Relaxed structures from a DFT study of H2O adsorbed on hydroxylated β-Ga2O3(010), with 5.8 terminal OH and 5.8 bridging OH per nm²

They can include metastable forms and reference structures, such as a clean host or a free molecule. Learned potentials proposed many of the starting structures, and made any amorphous part.

A slab (Ga48H34O89), relaxed in r2SCAN+rVV10 with the first 64 atoms held:
171
Lattice="11.595 0 0 -2.9132 11.8541 0 0 0 29" pbc="T T F"
H 0.086 2.013 5
H 5.877 2.017 5.003
H 3.481 5.823 5.08
H 9.279 5.826 5.08
H 0.776 6.104 5.14
H 6.575 6.106 5.142
H 3.143 9.469 5.338
H 8.938 9.467 5.337
O 2.661 6.245 5.365
O 8.458 6.245 5.366
O -0.102 5.953 5.536
O 5.697 5.956 5.538
O 2.764 10.25 5.752
O 8.56 10.249 5.751
O -0.211 1.915 5.909
O 5.583 1.913 5.912
H -0.789 7.461 6.334
H 5.008 7.463 6.335
H 4.661 0.448 6.402
H 10.461 0.448 6.402
H -1.98 11.414 6.382
H 3.818 11.414 6.382
H 4.384 3.201 6.571
H 10.173 3.206 6.567
Ga 0.117 4.928 7.009
Ga 5.914 4.929 7.009
Ga 2.827 6.977 6.999
Ga 8.624 6.977 7
O 1.466 0.061 7.066
O 7.263 0.061 7.067
O -1.32 7.886 7.054
O 4.476 7.888 7.054
O 1.3 11.826 7.138
O 7.098 11.827 7.137
O 1.547 3.789 7.156
O 7.344 3.789 7.156
O 4.306 3.982 7.152
O 10.102 3.982 7.155
O 1.374 8.075 7.207
O 7.172 8.075 7.207
Ga 1.709 9.922 7.244
Ga 7.506 9.922 7.244
Ga 1.116 1.959 7.26
Ga 6.912 1.959 7.261
Ga 2.921 4.041 8.534
Ga 8.717 4.042 8.535
Ga 4.236 1.048 8.644
Ga 10.034 1.049 8.644
O 2.686 2.036 8.598
O 8.483 2.036 8.598
O 0.06 5.902 8.586
O 5.857 5.903 8.587
O 2.857 5.961 8.554
O 8.654 5.961 8.554
Ga -0.029 7.827 8.558
Ga 5.768 7.827 8.558
O 0.17 9.835 8.603
O 5.967 9.835 8.604
Ga -1.381 10.825 8.586
Ga 4.416 10.825 8.587
O 2.834 9.941 8.747
O 8.632 9.941 8.747
O 0.025 1.931 8.768
O 5.823 1.93 8.769
O 9.947 3.977 10.047
O -1.296 7.883 10.036
O 4.505 7.875 10.041
O 1.543 3.849 10.137
O 7.337 3.848 10.133
O 4.145 3.983 10.061
Ga -0.033 4.833 10.064
Ga 5.757 4.84 10.073
Ga 2.896 6.999 10.075
Ga 8.694 7.002 10.072
O 1.329 8.013 10.136
O 7.126 8.011 10.139
O 4.277 0.047 10.186
O 10.071 0.049 10.188
Ga 1.332 1.874 10.219
Ga 7.124 1.869 10.222
Ga 1.551 9.991 10.21
Ga 7.346 9.992 10.21
O -1.401 11.817 10.155
O 4.394 11.815 10.158
Ga 2.989 4.047 11.596
Ga 8.775 4.043 11.555
O 0.042 5.906 11.56
O 5.839 5.893 11.581
O 2.808 5.966 11.599
O 8.61 5.958 11.59
Ga -0.128 7.821 11.557
Ga 5.672 7.814 11.565
O 0.091 9.798 11.643
O 5.892 9.799 11.643
Ga 4.352 1.068 11.726
Ga 10.151 1.067 11.73
O 0.171 1.926 11.741
O 5.965 1.934 11.744
O 2.775 2.061 11.654
O 8.571 2.063 11.664
O 2.714 9.927 11.737
O 8.508 9.938 11.739
Ga -1.477 10.813 11.708
Ga 4.321 10.808 11.711
O 10.083 4.015 13.002
O -1.415 7.843 13.015
O 4.392 7.863 13.021
O 4.242 4.026 13.065
Ga 0.08 4.898 13.073
Ga 5.841 4.882 13.106
Ga 2.812 6.969 13.14
Ga 8.595 6.956 13.133
O 4.278 0.014 13.229
O 10.062 0.025 13.246
Ga 1.422 1.896 13.247
O 1.621 3.909 13.182
O 7.419 3.91 13.18
O 1.243 7.946 13.16
O 7.048 7.948 13.156
Ga 1.45 9.952 13.222
Ga 7.245 9.953 13.222
Ga 7.201 1.894 13.264
O -1.445 11.827 13.259
O 4.363 11.826 13.261
Ga 8.979 3.997 14.496
Ga -0.292 7.864 14.517
Ga 5.51 7.852 14.532
O 2.81 2.118 14.593
O 8.594 2.163 14.637
Ga 3.137 4.012 14.634
O 0.102 5.953 14.613
O 5.922 5.967 14.609
O 0.042 9.707 14.583
O 5.852 9.7 14.582
O 5.838 1.949 14.659
O 0.019 1.975 14.655
O 2.875 5.945 14.689
O 8.663 5.889 14.677
O 2.743 9.884 14.733
O 8.546 9.88 14.733
Ga 4.234 1 14.795
Ga 10.011 1.003 14.812
Ga -1.406 10.81 14.807
Ga 4.395 10.791 14.802
H -0.198 2.827 15.084
H 5.701 2.766 15.189
H -0.461 5.528 15.296
H 5.469 5.462 15.33
H 9.184 6.404 15.363
H 3.4 6.457 15.37
H 2.209 10.296 15.455
H 8.005 10.276 15.454
O 4.629 4.029 15.828
O 10.337 4.053 15.86
O -1.341 7.517 16.014
O 4.482 7.545 16.046
H 1.597 2.909 16.247
H 0.957 4.333 16.235
O 10.239 -0.001 16.296
O 1.8 3.859 16.294
O 1.517 11.825 16.27
H -1.729 8.293 16.429
O 4.571 11.52 16.436
O -1.293 11.584 16.429
H 4.121 8.332 16.464
H 0.742 0.002 16.731
H 6.675 0.111 16.717
H 0.647 11.681 16.678
H 6.446 11.684 16.681
H 10.029 3.867 16.752
H 4.376 4.034 16.755

A slab (Ga48H34O89), relaxed in r2SCAN+rVV10 with the first 64 atoms held:
171
Lattice="11.595 0 0 -2.9132 11.8541 0 0 0 29" pbc="T T F"
H 0.086 2.013 5
H 5.877 2.017 5.003
H 3.481 5.823 5.08
H 9.279 5.826 5.08
H 0.776 6.104 5.14
H 6.575 6.106 5.142
H 3.143 9.469 5.338
H 8.938 9.467 5.337
O 2.661 6.245 5.365
O 8.458 6.245 5.366
O -0.102 5.953 5.536
O 5.697 5.956 5.538
O 2.764 10.25 5.752
O 8.56 10.249 5.751
O -0.211 1.915 5.909
O 5.583 1.913 5.912
H -0.789 7.461 6.334
H 5.008 7.463 6.335
H 4.661 0.448 6.402
H 10.461 0.448 6.402
H -1.98 11.414 6.382
H 3.818 11.414 6.382
H 4.384 3.201 6.571
H 10.173 3.206 6.567
Ga 0.117 4.928 7.009
Ga 5.914 4.929 7.009
Ga 2.827 6.977 6.999
Ga 8.624 6.977 7
O 1.466 0.061 7.066
O 7.263 0.061 7.067
O -1.32 7.886 7.054
O 4.476 7.888 7.054
O 1.3 11.826 7.138
O 7.098 11.827 7.137
O 1.547 3.789 7.156
O 7.344 3.789 7.156
O 4.306 3.982 7.152
O 10.102 3.982 7.155
O 1.374 8.075 7.207
O 7.172 8.075 7.207
Ga 1.709 9.922 7.244
Ga 7.506 9.922 7.244
Ga 1.116 1.959 7.26
Ga 6.912 1.959 7.261
Ga 2.921 4.041 8.534
Ga 8.717 4.042 8.535
Ga 4.236 1.048 8.644
Ga 10.034 1.049 8.644
O 2.686 2.036 8.598
O 8.483 2.036 8.598
O 0.06 5.902 8.586
O 5.857 5.903 8.587
O 2.857 5.961 8.554
O 8.654 5.961 8.554
Ga -0.029 7.827 8.558
Ga 5.768 7.827 8.558
O 0.17 9.835 8.603
O 5.967 9.835 8.604
Ga -1.381 10.825 8.586
Ga 4.416 10.825 8.587
O 2.834 9.941 8.747
O 8.632 9.941 8.747
O 0.025 1.931 8.768
O 5.823 1.93 8.769
O -1.29 7.879 10.042
O 4.506 7.876 10.044
O 7.339 3.849 10.131
O 1.542 3.852 10.136
O 4.146 3.981 10.057
O 9.945 3.981 10.054
Ga -0.036 4.839 10.072
Ga 5.76 4.839 10.069
Ga 2.9 6.996 10.079
Ga 8.697 7.003 10.072
O 1.33 8.008 10.139
O 7.128 8.01 10.137
O 4.275 0.045 10.186
O 10.073 0.049 10.186
Ga 1.33 1.873 10.219
Ga 7.127 1.872 10.214
Ga 1.549 9.987 10.209
Ga 7.345 9.991 10.211
O -1.4 11.817 10.155
O 4.393 11.817 10.154
Ga 2.978 4.046 11.578
Ga 8.781 4.051 11.571
O 0.042 5.893 11.58
O 5.833 5.89 11.577
O 2.814 5.964 11.606
O 8.607 5.966 11.593
Ga -0.122 7.811 11.568
Ga 5.679 7.812 11.568
O 0.093 9.798 11.648
O 5.893 9.799 11.635
Ga 4.347 1.067 11.724
Ga 10.155 1.067 11.726
O 0.171 1.933 11.743
O 5.961 1.935 11.736
O 2.772 2.063 11.652
O 8.574 2.059 11.652
O 2.709 9.929 11.738
O 8.508 9.944 11.739
Ga -1.475 10.811 11.707
Ga 4.322 10.798 11.698
O 4.261 3.995 13.041
O 10.06 4.019 13.034
O -1.411 7.842 13.023
O 4.401 7.851 13.028
Ga 0.061 4.888 13.105
Ga 5.859 4.852 13.083
Ga 8.592 6.963 13.138
O 4.285 0.035 13.247
O 10.071 0.041 13.248
Ga 7.223 1.883 13.221
O 1.622 3.912 13.196
O 7.435 3.907 13.156
Ga 2.814 6.968 13.151
O 1.246 7.941 13.162
O 7.057 7.975 13.155
Ga 1.442 9.957 13.22
Ga 7.251 9.971 13.227
O 4.369 11.818 13.24
Ga 1.409 1.89 13.257
O -1.434 11.822 13.256
Ga 8.943 3.996 14.544
Ga -0.294 7.852 14.532
Ga 5.521 7.872 14.532
O 5.841 2.021 14.617
O 2.788 2.129 14.596
O 8.559 2.148 14.629
Ga 3.167 3.997 14.56
O 0.107 5.953 14.627
O 5.87 5.96 14.553
O 0.054 9.7 14.59
O 5.851 9.725 14.575
O 0.02 1.966 14.653
O 2.893 5.912 14.683
O 8.616 5.909 14.692
O 2.751 9.871 14.715
O 8.546 9.909 14.748
Ga 4.245 1.044 14.801
Ga 10.002 1.029 14.814
Ga -1.393 10.809 14.809
Ga 4.389 10.805 14.792
H -0.062 2.763 15.209
H 6.287 5.554 15.339
H 6.287 2.257 15.444
H -0.357 5.479 15.355
H 3.437 6.362 15.381
H 9.174 6.409 15.36
H 2.217 10.232 15.453
H 8.008 10.324 15.463
O 10.285 4.045 15.876
O -1.366 7.53 16.016
O 4.567 7.561 16.076
O 4.008 3.98 16.227
O 10.207 0.004 16.287
O 4.472 0.078 16.312
H 5.586 4.074 16.421
O 6.596 4.152 16.423
H -1.767 8.316 16.401
O -1.21 11.546 16.44
O 4.483 11.581 16.413
H 4.269 8.352 16.532
H 0.892 0.131 16.723
H 6.423 11.703 16.689
H 0.677 11.755 16.688
H 3.599 11.812 16.733
H 3.661 3.255 16.756
H 10.002 3.954 16.789
H 6.83 4.41 17.32

A slab (Ga48H32O88), relaxed in r2SCAN+rVV10 with the first 64 atoms held:
168
Lattice="11.595 0 0 -2.9132 11.8541 0 0 0 29" pbc="T T F"
H 0.086 2.013 5
H 5.877 2.017 5.003
H 3.481 5.823 5.08
H 9.279 5.826 5.08
H 0.776 6.104 5.14
H 6.575 6.106 5.142
H 3.143 9.469 5.338
H 8.938 9.467 5.337
O 2.661 6.245 5.365
O 8.458 6.245 5.366
O -0.102 5.953 5.536
O 5.697 5.956 5.538
O 2.764 10.25 5.752
O 8.56 10.249 5.751
O -0.211 1.915 5.909
O 5.583 1.913 5.912
H -0.789 7.461 6.334
H 5.008 7.463 6.335
H 4.661 0.448 6.402
H 10.461 0.448 6.402
H -1.98 11.414 6.382
H 3.818 11.414 6.382
H 4.384 3.201 6.571
H 10.173 3.206 6.567
Ga 0.117 4.928 7.009
Ga 5.914 4.929 7.009
Ga 2.827 6.977 6.999
Ga 8.624 6.977 7
O 1.466 0.061 7.066
O 7.263 0.061 7.067
O -1.32 7.886 7.054
O 4.476 7.888 7.054
O 1.3 11.826 7.138
O 7.098 11.827 7.137
O 1.547 3.789 7.156
O 7.344 3.789 7.156
O 4.306 3.982 7.152
O 10.102 3.982 7.155
O 1.374 8.075 7.207
O 7.172 8.075 7.207
Ga 1.709 9.922 7.244
Ga 7.506 9.922 7.244
Ga 1.116 1.959 7.26
Ga 6.912 1.959 7.261
Ga 2.921 4.041 8.534
Ga 8.717 4.042 8.535
Ga 4.236 1.048 8.644
Ga 10.034 1.049 8.644
O 2.686 2.036 8.598
O 8.483 2.036 8.598
O 0.06 5.902 8.586
O 5.857 5.903 8.587
O 2.857 5.961 8.554
O 8.654 5.961 8.554
Ga -0.029 7.827 8.558
Ga 5.768 7.827 8.558
O 0.17 9.835 8.603
O 5.967 9.835 8.604
Ga -1.381 10.825 8.586
Ga 4.416 10.825 8.587
O 2.834 9.941 8.747
O 8.632 9.941 8.747
O 0.025 1.931 8.768
O 5.823 1.93 8.769
O 4.15 3.977 10.047
O -1.291 7.876 10.044
O 4.503 7.882 10.039
O 1.54 3.848 10.132
O 7.341 3.849 10.136
O 9.949 3.982 10.052
Ga -0.035 4.846 10.078
Ga 5.763 4.837 10.069
Ga 2.898 7.003 10.072
Ga 8.694 7.003 10.07
O 1.33 8.011 10.141
O 7.125 8.013 10.136
O 4.276 0.047 10.188
O 10.073 0.049 10.186
Ga 1.329 1.871 10.217
Ga 7.127 1.873 10.222
Ga 1.549 9.99 10.214
Ga 7.343 9.991 10.206
O -1.403 11.816 10.154
O 4.394 11.817 10.157
Ga 2.982 4.045 11.56
Ga 8.79 4.046 11.573
O 0.047 5.897 11.59
O 5.843 5.899 11.571
O 2.815 5.962 11.591
O 8.614 5.964 11.59
Ga -0.125 7.813 11.571
Ga 5.666 7.818 11.565
O 0.094 9.794 11.645
O 5.881 9.808 11.642
Ga 4.36 1.067 11.728
Ga 10.146 1.066 11.726
O 0.168 1.927 11.748
O 5.976 1.924 11.749
O 2.776 2.056 11.652
O 8.574 2.063 11.658
O 2.705 9.94 11.749
O 8.5 9.936 11.735
Ga -1.478 10.803 11.702
Ga 4.312 10.82 11.715
O 4.291 4.001 13
O 10.089 3.997 13.018
O -1.414 7.86 13.028
O 4.373 7.853 13.016
Ga 0.08 4.884 13.119
Ga 5.879 4.888 13.089
Ga 2.794 6.958 13.136
Ga 8.587 6.987 13.118
O 7.02 7.951 13.139
O 4.277 0.034 13.248
O 10.066 0.038 13.248
Ga 1.417 1.886 13.234
O 1.642 3.906 13.159
O 7.436 3.907 13.185
O 1.237 7.941 13.176
Ga 1.438 9.96 13.234
Ga 7.222 9.964 13.21
O -1.419 11.81 13.248
Ga 7.23 1.9 13.266
O 4.368 11.832 13.269
Ga 3.196 3.993 14.507
Ga 9.002 4.022 14.546
Ga -0.308 7.842 14.54
Ga 5.489 7.852 14.526
O 2.785 2.156 14.621
O 8.631 2.169 14.627
O 8.623 5.927 14.641
O 5.886 5.956 14.605
O 0.047 9.7 14.595
O 5.838 9.697 14.586
O 0.103 1.956 14.742
O 5.843 1.956 14.663
O 0.085 5.931 14.652
O 2.846 5.888 14.673
O 2.738 9.9 14.743
O 8.532 9.858 14.684
Ga 4.221 1.029 14.806
Ga 10.05 1.025 14.817
Ga -1.425 10.764 14.793
Ga 4.393 10.805 14.814
H 5.768 2.745 15.232
H -0.451 5.432 15.335
H 5.438 5.47 15.336
H 9.113 6.426 15.349
H 0.666 1.567 15.446
H 3.378 6.395 15.355
H 7.997 10.148 15.449
H 2.199 10.299 15.465
O 4.519 4.035 15.86
O 10.086 4.321 16.026
O 4.429 7.525 16.015
O -1.458 7.705 15.994
O 4.384 0.003 16.284
O 10.221 0.021 16.311
O -1.432 11.818 16.274
H 10.518 3.529 16.359
H 4.053 8.307 16.43
O 4.557 11.523 16.453
H 6.67 0.132 16.729
H -2.271 11.703 16.747
H 0.598 11.734 16.687
H 6.419 11.734 16.686
H 4.224 4.01 16.774
H -1.053 7.377 16.801
